Relaxed structures from a DFT study of an adlayer of NH2 on Ir(111)

They can include metastable forms and reference structures, such as a clean host or a free molecule. Learned potentials proposed many of the starting structures, and made any amorphous part.

A slab (H20Ir96N10), relaxed in rev-vdW-DF2 with the first 64 atoms held:
126
Lattice="10.9144 0 0 -5.4572 9.4522 0 0 0 27.5" pbc="T T F"
Ir 1.364 0.788 6
Ir 4.093 0.788 6
Ir 6.822 0.788 6
Ir 9.55 0.788 6
Ir 0 3.151 6
Ir 2.729 3.151 6
Ir 5.457 3.151 6
Ir 8.186 3.151 6
Ir -1.364 5.514 6
Ir 1.364 5.514 6
Ir 4.093 5.514 6
Ir 6.822 5.514 6
Ir -2.729 7.877 6
Ir 0 7.877 6
Ir 2.729 7.877 6
Ir 5.457 7.877 6
Ir 0 0 8.228
Ir 2.729 0 8.228
Ir 5.457 0 8.228
Ir 8.186 0 8.228
Ir -1.364 2.363 8.228
Ir 1.364 2.363 8.228
Ir 4.093 2.363 8.228
Ir 6.822 2.363 8.228
Ir -2.729 4.726 8.228
Ir 0 4.726 8.228
Ir 2.729 4.726 8.228
Ir 5.457 4.726 8.228
Ir -4.093 7.089 8.228
Ir -1.364 7.089 8.228
Ir 1.364 7.089 8.228
Ir 4.093 7.089 8.228
Ir 0 1.575 10.456
Ir 2.729 1.575 10.456
Ir 5.457 1.575 10.456
Ir 8.186 1.575 10.456
Ir -1.364 3.938 10.456
Ir 1.364 3.938 10.456
Ir 4.093 3.938 10.456
Ir 6.822 3.938 10.456
Ir -2.729 6.301 10.456
Ir 0 6.301 10.456
Ir 2.729 6.301 10.456
Ir 5.457 6.301 10.456
Ir -4.093 8.665 10.456
Ir -1.364 8.665 10.456
Ir 1.364 8.665 10.456
Ir 4.093 8.665 10.456
Ir 1.364 0.788 12.684
Ir 4.093 0.788 12.684
Ir 6.822 0.788 12.684
Ir 9.55 0.788 12.684
Ir 0 3.151 12.684
Ir 2.729 3.151 12.684
Ir 5.457 3.151 12.684
Ir 8.186 3.151 12.684
Ir -1.364 5.514 12.684
Ir 1.364 5.514 12.684
Ir 4.093 5.514 12.684
Ir 6.822 5.514 12.684
Ir -2.729 7.877 12.684
Ir 0 7.877 12.684
Ir 2.729 7.877 12.684
Ir 5.457 7.877 12.684
Ir -0.005 0.025 14.885
Ir 5.44 0.021 14.933
Ir 8.172 0.042 14.928
Ir 1.367 2.333 14.909
Ir 4.086 2.341 14.915
Ir 6.806 2.382 14.94
Ir 9.548 2.361 14.884
Ir -2.725 4.747 14.866
Ir 0.037 4.72 14.872
Ir 5.441 4.729 14.897
Ir -1.355 7.045 14.926
Ir 1.39 7.113 14.932
Ir 4.058 7.111 14.924
Ir 6.801 7.06 14.896
Ir -2.724 9.436 14.884
Ir 2.742 4.723 14.972
Ir -1.332 3.958 16.982
Ir -4.086 8.615 16.986
Ir 2.739 1.448 17.149
Ir 8.201 1.676 17.135
Ir 1.377 3.829 17.072
Ir 4.127 3.837 17.081
Ir 6.895 4.031 17.05
Ir 0.11 6.246 17.094
Ir 5.39 6.346 17.086
Ir -1.401 8.567 17.059
Ir 1.35 8.733 17.082
Ir 4.118 8.746 17.073
Ir 5.451 1.542 17.403
Ir 0.033 1.554 17.402
Ir -2.671 6.281 17.373
Ir 2.753 6.339 17.371
N 6.194 0.179 18.849
N 10.219 0.168 18.837
N 0.71 2.977 18.841
N 4.772 2.963 18.845
N 7.411 5.012 18.847
N 1.237 6.267 18.859
N 4.262 6.289 18.858
N -1.927 7.582 18.854
N 8.221 1.927 19.234
N 2.722 1.23 19.256
H 6.951 0.576 19.433
H 9.473 0.571 19.434
H 1.455 2.58 19.443
H 4.015 2.582 19.439
H 5.508 3.426 19.385
H -0.016 3.476 19.366
H 8.129 4.593 19.448
H 1.282 5.421 19.433
H 4.231 5.436 19.425
H 6.694 5.489 19.404
H -1.208 7.121 19.423
H 1.247 7.111 19.44
H 4.241 7.126 19.447
H -2.665 7.984 19.44
H 5.486 9.127 19.369
H 0.005 9.173 19.398
H 1.913 0.646 19.506
H 3.533 0.658 19.519
H 7.413 2.506 19.49
H 9.034 2.508 19.479

A slab (H20Ir96N10), relaxed in rev-vdW-DF2 with the first 64 atoms held:
126
Lattice="10.9144 0 0 -5.4572 9.4522 0 0 0 27.5" pbc="T T F"
Ir 1.364 0.788 6
Ir 4.093 0.788 6
Ir 6.822 0.788 6
Ir 9.55 0.788 6
Ir 0 3.151 6
Ir 2.729 3.151 6
Ir 5.457 3.151 6
Ir 8.186 3.151 6
Ir -1.364 5.514 6
Ir 1.364 5.514 6
Ir 4.093 5.514 6
Ir 6.822 5.514 6
Ir -2.729 7.877 6
Ir 0 7.877 6
Ir 2.729 7.877 6
Ir 5.457 7.877 6
Ir 0 0 8.228
Ir 2.729 0 8.228
Ir 5.457 0 8.228
Ir 8.186 0 8.228
Ir -1.364 2.363 8.228
Ir 1.364 2.363 8.228
Ir 4.093 2.363 8.228
Ir 6.822 2.363 8.228
Ir -2.729 4.726 8.228
Ir 0 4.726 8.228
Ir 2.729 4.726 8.228
Ir 5.457 4.726 8.228
Ir -4.093 7.089 8.228
Ir -1.364 7.089 8.228
Ir 1.364 7.089 8.228
Ir 4.093 7.089 8.228
Ir 0 1.575 10.456
Ir 2.729 1.575 10.456
Ir 5.457 1.575 10.456
Ir 8.186 1.575 10.456
Ir -1.364 3.938 10.456
Ir 1.364 3.938 10.456
Ir 4.093 3.938 10.456
Ir 6.822 3.938 10.456
Ir -2.729 6.301 10.456
Ir 0 6.301 10.456
Ir 2.729 6.301 10.456
Ir 5.457 6.301 10.456
Ir -4.093 8.665 10.456
Ir -1.364 8.665 10.456
Ir 1.364 8.665 10.456
Ir 4.093 8.665 10.456
Ir 1.364 0.788 12.684
Ir 4.093 0.788 12.684
Ir 6.822 0.788 12.684
Ir 9.55 0.788 12.684
Ir 0 3.151 12.684
Ir 2.729 3.151 12.684
Ir 5.457 3.151 12.684
Ir 8.186 3.151 12.684
Ir -1.364 5.514 12.684
Ir 1.364 5.514 12.684
Ir 4.093 5.514 12.684
Ir 6.822 5.514 12.684
Ir -2.729 7.877 12.684
Ir 0 7.877 12.684
Ir 2.729 7.877 12.684
Ir 5.457 7.877 12.684
Ir 9.546 2.352 14.825
Ir 5.488 0.022 14.928
Ir 1.353 2.334 14.914
Ir 4.069 2.372 14.937
Ir 6.823 2.368 14.938
Ir 0.019 4.73 14.866
Ir 2.717 4.686 14.925
Ir 8.161 4.726 14.868
Ir -4.065 7.095 14.917
Ir -1.338 7.103 14.872
Ir 4.098 7.07 14.903
Ir -2.728 9.417 14.941
Ir 2.703 9.446 14.896
Ir 5.444 9.416 14.922
Ir 5.447 4.723 14.965
Ir 1.376 7.074 14.972
Ir -1.359 3.927 16.935
Ir -0.067 1.572 17.035
Ir 2.662 1.512 17.073
Ir 8.23 1.638 17.131
Ir 5.446 1.66 17.087
Ir 2.757 6.184 17.089
Ir -2.633 6.289 17.077
Ir 0.002 6.265 17.118
Ir 5.554 6.358 17.073
Ir 4 8.639 17.061
Ir -1.271 8.688 17.084
Ir 1.291 3.892 17.161
Ir 6.914 3.98 17.151
Ir 4.061 3.898 17.373
Ir -4.036 8.637 17.4
Ir 1.367 8.706 17.353
N 9.687 1.687 18.773
N 4.809 2.593 18.829
N 3.447 5.278 18.846
N -1.381 6.14 18.772
N 2.856 8.559 18.844
N 2.092 0.564 18.862
N 6.055 7.342 18.866
N -0.103 8.761 18.86
N 0.86 3.799 19.211
N 7.028 3.966 19.235
H -0.939 2.555 19.257
H -1.402 5.255 19.288
H 5.397 0.188 19.384
H 9.789 0.884 19.402
H 1.337 0.984 19.413
H 4.071 2.165 19.395
H 5.583 3.089 19.361
H 4.234 5.668 19.373
H -1.476 6.93 19.419
H 2.801 7.683 19.372
H 5.314 7.777 19.425
H 2.815 0.162 19.467
H 7.83 3.396 19.528
H 2.741 4.862 19.463
H 6.775 6.935 19.471
H 0.02 7.958 19.485
H 2.777 9.37 19.466
H 0.821 4.74 19.62
H 7.185 4.909 19.605
H 1.558 3.253 19.733

A slab (H24Ir96N12), relaxed in rev-vdW-DF2 with the first 64 atoms held:
132
Lattice="10.9144 0 0 -5.4572 9.4522 0 0 0 27.5" pbc="T T F"
Ir 1.364 0.788 6
Ir 4.093 0.788 6
Ir 6.822 0.788 6
Ir 9.55 0.788 6
Ir 0 3.151 6
Ir 2.729 3.151 6
Ir 5.457 3.151 6
Ir 8.186 3.151 6
Ir -1.364 5.514 6
Ir 1.364 5.514 6
Ir 4.093 5.514 6
Ir 6.822 5.514 6
Ir -2.729 7.877 6
Ir 0 7.877 6
Ir 2.729 7.877 6
Ir 5.457 7.877 6
Ir 0 0 8.228
Ir 2.729 0 8.228
Ir 5.457 0 8.228
Ir 8.186 0 8.228
Ir -1.364 2.363 8.228
Ir 1.364 2.363 8.228
Ir 4.093 2.363 8.228
Ir 6.822 2.363 8.228
Ir -2.729 4.726 8.228
Ir 0 4.726 8.228
Ir 2.729 4.726 8.228
Ir 5.457 4.726 8.228
Ir -4.093 7.089 8.228
Ir -1.364 7.089 8.228
Ir 1.364 7.089 8.228
Ir 4.093 7.089 8.228
Ir 0 1.575 10.456
Ir 2.729 1.575 10.456
Ir 5.457 1.575 10.456
Ir 8.186 1.575 10.456
Ir -1.364 3.938 10.456
Ir 1.364 3.938 10.456
Ir 4.093 3.938 10.456
Ir 6.822 3.938 10.456
Ir -2.729 6.301 10.456
Ir 0 6.301 10.456
Ir 2.729 6.301 10.456
Ir 5.457 6.301 10.456
Ir -4.093 8.665 10.456
Ir -1.364 8.665 10.456
Ir 1.364 8.665 10.456
Ir 4.093 8.665 10.456
Ir 1.364 0.788 12.684
Ir 4.093 0.788 12.684
Ir 6.822 0.788 12.684
Ir 9.55 0.788 12.684
Ir 0 3.151 12.684
Ir 2.729 3.151 12.684
Ir 5.457 3.151 12.684
Ir 8.186 3.151 12.684
Ir -1.364 5.514 12.684
Ir 1.364 5.514 12.684
Ir 4.093 5.514 12.684
Ir 6.822 5.514 12.684
Ir -2.729 7.877 12.684
Ir 0 7.877 12.684
Ir 2.729 7.877 12.684
Ir 5.457 7.877 12.684
Ir 0.012 0.011 14.891
Ir 5.464 0.008 14.885
Ir -1.355 2.347 14.902
Ir 6.824 2.345 14.896
Ir 1.375 2.375 14.933
Ir 4.091 2.352 14.913
Ir 0.001 4.681 14.92
Ir 2.725 4.737 14.902
Ir 5.459 4.698 14.937
Ir 8.174 4.741 14.882
Ir -1.354 7.066 14.914
Ir 1.375 7.097 14.937
Ir 4.113 7.057 14.927
Ir -2.725 9.409 14.921
Ir 2.731 9.402 14.912
Ir -4.088 7.101 14.961
Ir 2.747 1.511 17.048
Ir 8.218 1.492 17.025
Ir 0 6.227 17.044
Ir -0.03 1.646 17.125
Ir 5.423 1.63 17.123
Ir -1.456 3.897 17.069
Ir 4.067 3.913 17.096
Ir 6.848 3.91 17.09
Ir 5.481 6.19 17.127
Ir -2.686 6.338 17.148
Ir 2.779 6.357 17.136
Ir -1.274 8.615 17.052
Ir 4.196 8.622 17.052
Ir 1.365 3.964 17.353
Ir -4.052 8.7 17.381
Ir 1.416 8.703 17.351
N 8.141 3.795 18.748
N 2.301 0.512 18.825
N 7.764 0.514 18.799
N 2.883 3.781 18.801
N 0.439 5.211 18.798
N -0.12 8.501 18.793
N 5.305 8.556 18.78
N -0.097 1.793 19.225
N 5.405 1.783 19.217
N 5.525 5.915 19.187
N -2.584 6.427 19.231
N 2.751 6.499 19.218
H 8.516 0.078 19.339
H 8.113 2.942 19.311
H 8.121 4.673 19.315
H -0.319 4.767 19.324
H -0.115 7.638 19.341
H 5.291 7.654 19.306
H 3.048 0.061 19.358
H 1.546 0.907 19.418
H 6.998 0.924 19.376
H 2.888 2.919 19.351
H 2.837 4.631 19.395
H 5.087 5.018 19.421
H 1.204 5.621 19.383
H -0.073 9.343 19.392
H 5.332 9.422 19.351
H -1.075 1.872 19.527
H 0.33 2.686 19.5
H 5.717 2.73 19.467
H 6.502 5.84 19.505
H -1.607 6.471 19.536
H 2.345 7.403 19.487
H 4.438 1.735 19.558
H 3.727 6.511 19.555
H -3.011 7.301 19.558

A slab (H24Ir96N12), relaxed in rev-vdW-DF2 with the first 64 atoms held:
132
Lattice="10.9144 0 0 -5.4572 9.4522 0 0 0 27.5" pbc="T T F"
Ir 1.364 0.788 6
Ir 4.093 0.788 6
Ir 6.822 0.788 6
Ir 9.55 0.788 6
Ir 0 3.151 6
Ir 2.729 3.151 6
Ir 5.457 3.151 6
Ir 8.186 3.151 6
Ir -1.364 5.514 6
Ir 1.364 5.514 6
Ir 4.093 5.514 6
Ir 6.822 5.514 6
Ir -2.729 7.877 6
Ir 0 7.877 6
Ir 2.729 7.877 6
Ir 5.457 7.877 6
Ir 0 0 8.228
Ir 2.729 0 8.228
Ir 5.457 0 8.228
Ir 8.186 0 8.228
Ir -1.364 2.363 8.228
Ir 1.364 2.363 8.228
Ir 4.093 2.363 8.228
Ir 6.822 2.363 8.228
Ir -2.729 4.726 8.228
Ir 0 4.726 8.228
Ir 2.729 4.726 8.228
Ir 5.457 4.726 8.228
Ir -4.093 7.089 8.228
Ir -1.364 7.089 8.228
Ir 1.364 7.089 8.228
Ir 4.093 7.089 8.228
Ir 0 1.575 10.456
Ir 2.729 1.575 10.456
Ir 5.457 1.575 10.456
Ir 8.186 1.575 10.456
Ir -1.364 3.938 10.456
Ir 1.364 3.938 10.456
Ir 4.093 3.938 10.456
Ir 6.822 3.938 10.456
Ir -2.729 6.301 10.456
Ir 0 6.301 10.456
Ir 2.729 6.301 10.456
Ir 5.457 6.301 10.456
Ir -4.093 8.665 10.456
Ir -1.364 8.665 10.456
Ir 1.364 8.665 10.456
Ir 4.093 8.665 10.456
Ir 1.364 0.788 12.684
Ir 4.093 0.788 12.684
Ir 6.822 0.788 12.684
Ir 9.55 0.788 12.684
Ir 0 3.151 12.684
Ir 2.729 3.151 12.684
Ir 5.457 3.151 12.684
Ir 8.186 3.151 12.684
Ir -1.364 5.514 12.684
Ir 1.364 5.514 12.684
Ir 4.093 5.514 12.684
Ir 6.822 5.514 12.684
Ir -2.729 7.877 12.684
Ir 0 7.877 12.684
Ir 2.729 7.877 12.684
Ir 5.457 7.877 12.684
Ir 0.002 0.01 14.893
Ir 5.465 0.01 14.884
Ir 1.373 2.352 14.921
Ir 4.073 2.353 14.893
Ir 6.84 2.36 14.893
Ir 9.554 2.353 14.928
Ir -2.717 4.744 14.882
Ir 0.016 4.707 14.934
Ir 2.754 4.725 14.935
Ir -1.347 7.075 14.927
Ir 1.378 7.074 14.92
Ir 4.111 7.063 14.946
Ir 6.82 7.081 14.917
Ir -2.731 9.422 14.937
Ir 2.735 9.424 14.94
Ir 5.455 4.697 14.959
Ir 5.463 1.63 17.036
Ir 2.716 1.464 17.117
Ir 8.188 1.476 17.127
Ir -0.017 1.653 17.13
Ir 1.388 3.931 17.088
Ir 6.926 3.944 17.062
Ir -1.392 3.956 17.104
Ir 0.013 6.216 17.125
Ir 5.475 6.194 17.139
Ir -2.706 6.39 17.12
Ir 2.761 6.371 17.133
Ir -4.143 8.666 17.107
Ir -1.3 8.674 17.083
Ir 1.324 8.682 17.1
Ir 4.155 8.667 17.113
Ir 4.057 3.885 17.356
N 8.204 3.941 18.735
N 5.469 8.657 18.744
N 5.04 2.643 18.783
N 2.538 3.959 18.793
N -0.014 8.695 18.754
N 2.747 1.231 19.181
N 8.075 1.276 19.19
N -0.029 1.878 19.184
N 0.031 6.018 19.168
N 5.524 6.003 19.182
N -2.695 6.636 19.164
N 2.762 6.626 19.181
H 0.061 0.092 19.286
H 5.419 0.088 19.329
H 5.796 3.066 19.329
H 8.228 3.06 19.287
H -2.759 4.828 19.276
H 2.53 4.864 19.315
H -0.061 7.814 19.31
H 5.433 7.772 19.293
H 3.156 0.322 19.428
H 4.284 2.204 19.358
H 0.394 2.777 19.442
H 2.587 3.107 19.376
H -3.154 7.516 19.428
H 2.308 7.512 19.433
H 8.546 0.414 19.489
H 1.768 1.2 19.515
H 7.101 1.159 19.487
H -1.004 1.927 19.515
H -0.435 5.151 19.46
H 5.017 5.175 19.511
H 6.503 5.927 19.508
H 1.003 5.97 19.512
H -1.718 6.695 19.493
H 3.736 6.689 19.517

A slab (H24Ir96N12), relaxed in rev-vdW-DF2 with the first 64 atoms held:
132
Lattice="10.9144 0 0 -5.4572 9.4522 0 0 0 27.5" pbc="T T F"
Ir 1.364 0.788 6
Ir 4.093 0.788 6
Ir 6.822 0.788 6
Ir 9.55 0.788 6
Ir 0 3.151 6
Ir 2.729 3.151 6
Ir 5.457 3.151 6
Ir 8.186 3.151 6
Ir -1.364 5.514 6
Ir 1.364 5.514 6
Ir 4.093 5.514 6
Ir 6.822 5.514 6
Ir -2.729 7.877 6
Ir 0 7.877 6
Ir 2.729 7.877 6
Ir 5.457 7.877 6
Ir 0 0 8.228
Ir 2.729 0 8.228
Ir 5.457 0 8.228
Ir 8.186 0 8.228
Ir -1.364 2.363 8.228
Ir 1.364 2.363 8.228
Ir 4.093 2.363 8.228
Ir 6.822 2.363 8.228
Ir -2.729 4.726 8.228
Ir 0 4.726 8.228
Ir 2.729 4.726 8.228
Ir 5.457 4.726 8.228
Ir -4.093 7.089 8.228
Ir -1.364 7.089 8.228
Ir 1.364 7.089 8.228
Ir 4.093 7.089 8.228
Ir 0 1.575 10.456
Ir 2.729 1.575 10.456
Ir 5.457 1.575 10.456
Ir 8.186 1.575 10.456
Ir -1.364 3.938 10.456
Ir 1.364 3.938 10.456
Ir 4.093 3.938 10.456
Ir 6.822 3.938 10.456
Ir -2.729 6.301 10.456
Ir 0 6.301 10.456
Ir 2.729 6.301 10.456
Ir 5.457 6.301 10.456
Ir -4.093 8.665 10.456
Ir -1.364 8.665 10.456
Ir 1.364 8.665 10.456
Ir 4.093 8.665 10.456
Ir 1.364 0.788 12.684
Ir 4.093 0.788 12.684
Ir 6.822 0.788 12.684
Ir 9.55 0.788 12.684
Ir 0 3.151 12.684
Ir 2.729 3.151 12.684
Ir 5.457 3.151 12.684
Ir 8.186 3.151 12.684
Ir -1.364 5.514 12.684
Ir 1.364 5.514 12.684
Ir 4.093 5.514 12.684
Ir 6.822 5.514 12.684
Ir -2.729 7.877 12.684
Ir 0 7.877 12.684
Ir 2.729 7.877 12.684
Ir 5.457 7.877 12.684
Ir 0.019 0.011 14.886
Ir 5.461 0.009 14.9
Ir 4.083 2.345 14.927
Ir 6.823 2.344 14.898
Ir -1.351 2.35 14.906
Ir -2.733 4.736 14.88
Ir 0.004 4.686 14.919
Ir 2.726 4.733 14.905
Ir 5.463 4.699 14.931
Ir -4.086 7.075 14.915
Ir -1.348 7.077 14.922
Ir 1.371 7.1 14.935
Ir 4.105 7.06 14.924
Ir -2.724 9.426 14.944
Ir 2.733 9.404 14.913
Ir 1.381 2.376 14.959
Ir 8.218 1.493 17.024
Ir 0.002 6.236 17.049
Ir 2.728 1.472 17.137
Ir -0.018 1.639 17.131
Ir 5.425 1.642 17.122
Ir -1.449 3.905 17.069
Ir 4.061 3.929 17.09
Ir 6.855 3.915 17.081
Ir 5.475 6.182 17.123
Ir -2.695 6.348 17.129
Ir 2.773 6.379 17.132
Ir -4.111 8.649 17.113
Ir -1.313 8.64 17.089
Ir 4.206 8.629 17.068
Ir 1.392 8.712 17.35
Ir 1.377 3.971 17.371
N 8.145 3.824 18.746
N 5.479 8.602 18.735
N 7.774 0.51 18.79
N 2.914 3.849 18.789
N 0.451 5.225 18.807
N -0.129 8.53 18.799
N 2.695 1.199 19.196
N -0.131 1.783 19.212
N 5.482 1.841 19.191
N 5.525 5.93 19.174
N -2.615 6.482 19.204
N 2.762 6.557 19.208
H 0.03 0.043 19.277
H 8.534 0.085 19.329
H 2.932 2.947 19.316
H 8.112 2.977 19.318
H 8.111 4.702 19.308
H -0.298 4.776 19.342
H 5.436 7.72 19.283
H 3.137 0.304 19.435
H 7.006 0.942 19.359
H 5.836 2.776 19.427
H 2.873 4.708 19.365
H 5.085 5.04 19.435
H 1.211 5.645 19.389
H -0.125 7.674 19.358
H -0.085 9.377 19.393
H 1.722 1.117 19.521
H 4.515 1.813 19.55
H -1.103 1.937 19.498
H 0.377 2.617 19.532
H 6.504 5.87 19.494
H -1.639 6.495 19.52
H 3.744 6.579 19.533
H -3.004 7.385 19.502
H 2.35 7.456 19.479

A slab (H24Ir96N12), relaxed in rev-vdW-DF2 with the first 64 atoms held:
132
Lattice="10.9144 0 0 -5.4572 9.4522 0 0 0 27.5" pbc="T T F"
Ir 1.364 0.788 6
Ir 4.093 0.788 6
Ir 6.822 0.788 6
Ir 9.55 0.788 6
Ir 0 3.151 6
Ir 2.729 3.151 6
Ir 5.457 3.151 6
Ir 8.186 3.151 6
Ir -1.364 5.514 6
Ir 1.364 5.514 6
Ir 4.093 5.514 6
Ir 6.822 5.514 6
Ir -2.729 7.877 6
Ir 0 7.877 6
Ir 2.729 7.877 6
Ir 5.457 7.877 6
Ir 0 0 8.228
Ir 2.729 0 8.228
Ir 5.457 0 8.228
Ir 8.186 0 8.228
Ir -1.364 2.363 8.228
Ir 1.364 2.363 8.228
Ir 4.093 2.363 8.228
Ir 6.822 2.363 8.228
Ir -2.729 4.726 8.228
Ir 0 4.726 8.228
Ir 2.729 4.726 8.228
Ir 5.457 4.726 8.228
Ir -4.093 7.089 8.228
Ir -1.364 7.089 8.228
Ir 1.364 7.089 8.228
Ir 4.093 7.089 8.228
Ir 0 1.575 10.456
Ir 2.729 1.575 10.456
Ir 5.457 1.575 10.456
Ir 8.186 1.575 10.456
Ir -1.364 3.938 10.456
Ir 1.364 3.938 10.456
Ir 4.093 3.938 10.456
Ir 6.822 3.938 10.456
Ir -2.729 6.301 10.456
Ir 0 6.301 10.456
Ir 2.729 6.301 10.456
Ir 5.457 6.301 10.456
Ir -4.093 8.665 10.456
Ir -1.364 8.665 10.456
Ir 1.364 8.665 10.456
Ir 4.093 8.665 10.456
Ir 1.364 0.788 12.684
Ir 4.093 0.788 12.684
Ir 6.822 0.788 12.684
Ir 9.55 0.788 12.684
Ir 0 3.151 12.684
Ir 2.729 3.151 12.684
Ir 5.457 3.151 12.684
Ir 8.186 3.151 12.684
Ir -1.364 5.514 12.684
Ir 1.364 5.514 12.684
Ir 4.093 5.514 12.684
Ir 6.822 5.514 12.684
Ir -2.729 7.877 12.684
Ir 0 7.877 12.684
Ir 2.729 7.877 12.684
Ir 5.457 7.877 12.684
Ir 5.479 0.011 14.883
Ir -1.352 2.34 14.906
Ir 1.371 2.376 14.933
Ir 4.088 2.361 14.915
Ir 6.822 2.35 14.904
Ir 0 4.682 14.918
Ir 2.727 4.74 14.906
Ir 5.457 4.712 14.949
Ir 8.171 4.74 14.882
Ir -1.344 7.065 14.905
Ir 1.382 7.097 14.937
Ir 6.82 7.086 14.944
Ir -5.445 9.448 14.933
Ir -2.703 9.424 14.884
Ir 2.735 9.406 14.927
Ir 4.109 7.075 14.952
Ir 8.2 1.502 17.039
Ir -0.004 6.228 17.038
Ir -1.257 8.625 17.04
Ir 2.733 1.485 17.061
Ir -0.041 1.625 17.129
Ir 5.397 1.642 17.126
Ir -1.465 3.897 17.066
Ir 4.056 3.929 17.098
Ir 6.838 3.92 17.097
Ir -2.694 6.348 17.13
Ir 2.768 6.361 17.141
Ir 4.215 8.621 17.141
Ir -4.007 8.682 17.108
Ir 5.479 6.243 17.162
Ir 1.35 3.959 17.335
Ir 1.394 8.719 17.36
N 2.162 0.366 18.759
N 7.697 0.548 18.778
N 2.856 3.745 18.788
N 8.136 3.825 18.75
N 0.414 5.201 18.784
N -0.13 8.505 18.791
N -0.058 1.819 19.202
N 5.327 1.782 19.215
N 5.497 5.96 19.201
N 2.697 6.428 19.204
N -2.612 6.484 19.207
N 4.452 8.642 19.179
H 8.487 0.036 19.281
H 1.399 0.823 19.316
H 6.93 0.964 19.344
H 2.848 2.869 19.315
H 8.132 2.977 19.321
H 8.1 4.708 19.307
H -0.35 4.776 19.316
H -0.112 7.638 19.333
H -2.553 9.388 19.317
H 2.796 4.569 19.409
H 5.225 4.989 19.398
H 1.201 5.621 19.352
H -0.102 9.344 19.397
H 4.357 1.692 19.541
H 5.608 2.731 19.491
H 0.235 2.762 19.476
H 3.668 6.305 19.543
H -1.641 6.52 19.531
H -3.032 7.37 19.509
H 2.443 7.375 19.505
H 4.776 7.715 19.497
H 5.17 9.318 19.458
H 9.912 1.692 19.58
H 6.459 6.043 19.561

A slab (H26Ir96N13), relaxed in rev-vdW-DF2 with the first 64 atoms held:
135
Lattice="10.9144 0 0 -5.4572 9.4522 0 0 0 27.5" pbc="T T F"
Ir 1.364 0.788 6
Ir 4.093 0.788 6
Ir 6.822 0.788 6
Ir 9.55 0.788 6
Ir 0 3.151 6
Ir 2.729 3.151 6
Ir 5.457 3.151 6
Ir 8.186 3.151 6
Ir -1.364 5.514 6
Ir 1.364 5.514 6
Ir 4.093 5.514 6
Ir 6.822 5.514 6
Ir -2.729 7.877 6
Ir 0 7.877 6
Ir 2.729 7.877 6
Ir 5.457 7.877 6
Ir 0 0 8.228
Ir 2.729 0 8.228
Ir 5.457 0 8.228
Ir 8.186 0 8.228
Ir -1.364 2.363 8.228
Ir 1.364 2.363 8.228
Ir 4.093 2.363 8.228
Ir 6.822 2.363 8.228
Ir -2.729 4.726 8.228
Ir 0 4.726 8.228
Ir 2.729 4.726 8.228
Ir 5.457 4.726 8.228
Ir -4.093 7.089 8.228
Ir -1.364 7.089 8.228
Ir 1.364 7.089 8.228
Ir 4.093 7.089 8.228
Ir 0 1.575 10.456
Ir 2.729 1.575 10.456
Ir 5.457 1.575 10.456
Ir 8.186 1.575 10.456
Ir -1.364 3.938 10.456
Ir 1.364 3.938 10.456
Ir 4.093 3.938 10.456
Ir 6.822 3.938 10.456
Ir -2.729 6.301 10.456
Ir 0 6.301 10.456
Ir 2.729 6.301 10.456
Ir 5.457 6.301 10.456
Ir -4.093 8.665 10.456
Ir -1.364 8.665 10.456
Ir 1.364 8.665 10.456
Ir 4.093 8.665 10.456
Ir 1.364 0.788 12.684
Ir 4.093 0.788 12.684
Ir 6.822 0.788 12.684
Ir 9.55 0.788 12.684
Ir 0 3.151 12.684
Ir 2.729 3.151 12.684
Ir 5.457 3.151 12.684
Ir 8.186 3.151 12.684
Ir -1.364 5.514 12.684
Ir 1.364 5.514 12.684
Ir 4.093 5.514 12.684
Ir 6.822 5.514 12.684
Ir -2.729 7.877 12.684
Ir 0 7.877 12.684
Ir 2.729 7.877 12.684
Ir 5.457 7.877 12.684
Ir -1.352 7.083 14.845
Ir -1.356 2.357 14.942
Ir 4.11 2.375 14.941
Ir 6.817 2.393 14.867
Ir -2.711 4.706 14.881
Ir 0.041 4.671 14.884
Ir 2.749 4.715 14.939
Ir 5.447 4.752 14.947
Ir 1.378 7.057 14.904
Ir 6.805 7.109 14.873
Ir -2.717 9.44 14.948
Ir -0.031 9.446 14.907
Ir 2.718 9.431 14.909
Ir 1.387 2.33 14.957
Ir 4.093 7.079 14.962
Ir -5.448 9.447 14.988
Ir -2.75 6.291 16.922
Ir 8.095 1.585 17.021
Ir -0.006 6.226 17.003
Ir 1.323 8.613 17.045
Ir 2.873 1.588 17.137
Ir 5.519 1.629 17.085
Ir 1.439 3.884 17.126
Ir 6.875 4.027 17.12
Ir 3.998 8.666 17.134
Ir 4.156 3.965 17.171
Ir 2.696 6.302 17.17
Ir 5.463 6.358 17.159
Ir -0.071 1.562 17.283
Ir -1.329 3.938 17.284
Ir -1.303 8.613 17.274
Ir -4.075 8.724 17.277
N 6.85 1.59 18.733
N -0.716 5.386 18.742
N 0.68 0.428 18.786
N -0.987 2.623 18.826
N -2.717 8.228 18.778
N 0.134 8.487 18.802
N 3.123 1.492 19.188
N 1.415 3.772 19.196
N 4.218 3.977 19.195
N 7.061 4.181 19.176
N 2.537 6.382 19.225
N 5.609 6.52 19.19
H -2.815 7.299 19.206
N 3.849 8.87 19.203
H 10.732 0.014 19.301
H 1.483 0.85 19.314
H 6.888 0.768 19.337
H 9.139 2.152 19.276
H 6.849 2.505 19.26
H 0.026 4.898 19.306
H -1.448 5.821 19.311
H 0.086 7.594 19.302
H 3.959 0.934 19.401
H 1.364 2.777 19.444
H 6.597 5.083 19.449
H 8.536 0.03 19.479
H 3.422 2.454 19.479
H -0.348 3.032 19.521
H 5.16 3.761 19.549
H 2.373 3.976 19.516
H 8.042 4.232 19.469
H 2.079 7.268 19.458
H 5.958 7.436 19.483
H -2.712 8.952 19.513
H 0.043 9.261 19.471
H 3.965 4.902 19.557
H 1.898 5.66 19.574
H 4.661 6.442 19.587
H 3.687 7.964 19.648
